Relaxed surfaces of PtO (P42/mmc)

Miller indices refer to the conventional cell with roughly a = 3.1 Å, c = 5.3 Å. A slab's termination, or an adsorbate's site, needn't be the most stable one. Unless it was free, the lattice is the bulk crystal's, which may come from another functional.

A (210) slab (32 O and 32 Pt atoms), relaxed in PBEsol:
64
Lattice="6.9349 0 0 0 10.5433 0 0 0 25.3159" pbc="T T F"
O 0.189 1.299 7.312
Pt 2.172 1.45 7.492
O 6.921 6.672 7.529
Pt 5.96 10.417 8.138
Pt 5.868 5.235 8.207
O 4.122 1.341 8.443
Pt 0.373 2.944 8.481
O 4.278 4.017 8.529
O 4.271 6.54 8.597
Pt 0.378 8.164 8.596
O 4.366 9.289 8.598
Pt 2.957 5.272 9.332
Pt 3.016 10.523 9.418
Pt 4.846 2.648 9.795
O 1.439 3.994 9.918
Pt 4.868 7.896 9.894
O 1.506 6.551 9.968
O 1.494 9.239 9.984
O 1.517 1.203 10.082
Pt 0.11 5.286 10.691
Pt 0.115 10.522 10.73
O 5.571 1.298 11.264
Pt 2.098 2.634 11.265
O 5.57 3.949 11.273
O 5.58 6.57 11.335
Pt 2.136 7.881 11.288
O 5.565 9.227 11.324
Pt 4.198 5.258 12.007
Pt 4.188 10.537 11.989
O 2.768 1.31 12.64
Pt 6.24 2.629 12.625
O 2.755 3.986 12.641
O 2.793 6.558 12.675
Pt 6.243 7.914 12.691
O 2.78 9.233 12.676
Pt 1.36 0.006 13.327
Pt 1.35 5.286 13.309
O 6.918 1.316 13.992
Pt 3.412 2.662 14.028
O 6.903 3.973 13.981
O 6.913 6.595 14.043
Pt 3.45 7.909 14.05
O 6.912 9.245 14.052
Pt 5.433 0.022 14.586
Pt 5.438 5.258 14.624
O 4.031 9.34 15.234
O 4.054 1.304 15.332
O 4.042 3.992 15.348
Pt 0.68 2.647 15.421
O 4.109 6.55 15.398
Pt 0.702 7.896 15.521
Pt 2.532 0.02 15.898
Pt 2.591 5.272 15.984
O 1.182 1.254 16.717
Pt 5.17 2.379 16.72
O 1.277 4.003 16.719
O 1.269 6.526 16.787
Pt 5.175 7.599 16.835
O 1.426 9.202 16.873
Pt 6.615 5.309 17.109
Pt 6.523 0.127 17.178
O 5.561 3.871 17.787
Pt 3.376 9.093 17.824
O 5.359 9.244 18.004

A (210) slab (16 O and 16 Pt atoms), relaxed in PBEsol with the first 12 atoms held:
32
Lattice="5.2717 0 0 0 6.9349 0 0 0 24.6224" pbc="T T F"
Pt 0 4.161 10.577
O 1.318 2.774 11.271
O 3.954 2.774 11.271
Pt 2.636 6.241 11.271
Pt 0 1.387 11.964
O 1.318 0 12.658
O 3.954 0 12.658
Pt 2.636 3.467 12.658
Pt 0 5.548 13.351
Pt 2.636 0.693 14.045
O 1.318 4.161 14.045
O 3.954 4.161 14.045
O 1.438 3.869 7.225
O 3.834 3.869 7.225
Pt 2.636 0.071 7.506
Pt 0 2.876 7.842
O 1.297 1.396 8.514
O 3.974 1.396 8.514
Pt 2.636 4.66 8.51
Pt 0 0.058 9.251
Pt 2.636 2.079 9.872
O 1.31 5.542 9.903
O 3.961 5.542 9.903
Pt 0 2.685 14.636
O 1.301 1.333 15.378
O 3.971 1.333 15.378
Pt 2.636 5.023 15.464
Pt 0 6.855 16.028
Pt 2.636 2.754 16.588
O 1.296 5.577 16.81
O 3.976 5.577 16.81
Pt 0 3.99 16.924

A (101) slab (12 O and 12 Pt atoms), relaxed in PBEsol:
24
Lattice="3.1014 0 0 0 6.1163 0 0 0 28.9221" pbc="T T F"
O 0 3.275 7.184
Pt 0 1.399 7.716
Pt 1.551 4.343 7.886
O 0 5.566 8.454
O 0 1.752 9.884
Pt 0 5.955 10.445
Pt 1.551 2.876 10.521
O 0 4.039 11.144
O 0 0.229 12.464
Pt 1.551 1.367 13.136
Pt 0 4.433 13.127
O 0 2.513 13.801
O 0 4.827 15.121
Pt 0 2.907 15.795
Pt 1.551 5.973 15.786
O 0 0.995 16.458
O 0 3.301 17.778
Pt 1.551 4.464 18.401
Pt 0 1.386 18.477
O 0 5.589 19.038
O 0 1.775 20.469
Pt 1.551 2.997 21.036
Pt 0 5.941 21.206
O 0 4.066 21.738

A (211) slab (16 O and 16 Pt atoms), relaxed in PBEsol:
32
Lattice="6.1163 0 0 -2.9711 6.1807 0 0 0 24.28" pbc="T T F"
O -2.148 5.74 7.327
Pt 2.179 5.469 7.766
Pt 3.689 1.339 7.943
O 0.424 4.514 7.881
O 2.775 3.237 8.436
Pt -0.881 5.737 8.782
Pt 0.866 2.885 8.92
O -1.019 2.303 9.231
O 1.12 1.045 9.847
Pt 3.859 3.567 10.096
Pt 5.331 0.525 10.234
O 0.426 6.003 10.519
O 2.692 4.902 11.143
Pt 2.272 1.168 11.478
Pt 0.793 4.298 11.519
O -1.132 3.713 11.811
O 1.132 2.511 12.469
Pt -0.793 1.927 12.761
Pt -2.272 5.057 12.802
O 3.424 1.323 13.137
O 5.69 0.222 13.761
Pt 0.785 5.7 14.046
Pt 2.257 2.657 14.184
O -1.12 5.18 14.433
O 1.019 3.922 15.049
Pt -0.866 3.34 15.36
Pt 0.881 0.488 15.498
O 3.342 2.988 15.844
Pt 2.427 4.886 16.337
O -0.424 1.711 16.399
Pt 3.937 0.756 16.514
O 2.148 0.485 16.953

A (110) slab (28 O and 28 Pt atoms), relaxed in PBEsol:
56
Lattice="5.2717 0 0 0 8.772 0 0 0 29.5711" pbc="T T F"
O 3.954 0.003 7.506
O 1.318 4.389 7.506
Pt 2.447 0.707 8.416
Pt 5.087 3.676 8.419
Pt 2.825 5.093 8.416
Pt 0.185 8.062 8.419
O 1.311 2.141 9.326
O 3.948 2.246 9.329
O 3.96 6.527 9.326
O 1.324 6.632 9.329
Pt 5.254 1.177 10.441
Pt 2.617 3.209 10.44
Pt 0.018 5.563 10.441
Pt 2.655 7.595 10.44
O 1.319 0 11.53
O 3.954 0 11.537
O 1.317 4.386 11.537
O 3.953 4.386 11.53
Pt 2.635 1.085 12.605
Pt 5.271 3.302 12.605
Pt 2.637 5.471 12.605
Pt 0.001 7.688 12.605
O 1.319 2.194 13.696
O 3.955 2.193 13.695
O 1.317 6.579 13.695
O 3.952 6.58 13.696
Pt 0 1.097 14.786
Pt 2.638 3.29 14.786
Pt 0 5.483 14.786
Pt 2.633 7.676 14.786
O 1.317 0 15.876
O 3.952 0 15.875
O 1.319 4.386 15.875
O 3.955 4.386 15.876
Pt 2.637 1.108 16.966
Pt 5.271 3.277 16.966
Pt 2.635 5.494 16.966
Pt 0.001 7.663 16.966
O 1.317 2.193 18.034
O 3.953 2.193 18.041
O 1.319 6.579 18.041
O 3.954 6.579 18.034
Pt 0.018 1.016 19.13
Pt 2.617 3.37 19.131
Pt 5.254 5.402 19.13
Pt 2.655 7.756 19.131
O 3.96 0.052 20.245
O 3.948 4.333 20.242
O 1.311 4.438 20.245
O 1.324 8.719 20.242
Pt 2.825 1.486 21.155
Pt 5.087 2.903 21.152
Pt 2.447 5.872 21.155
Pt 0.185 7.289 21.152
O 1.318 2.19 22.065
O 3.954 6.576 22.065
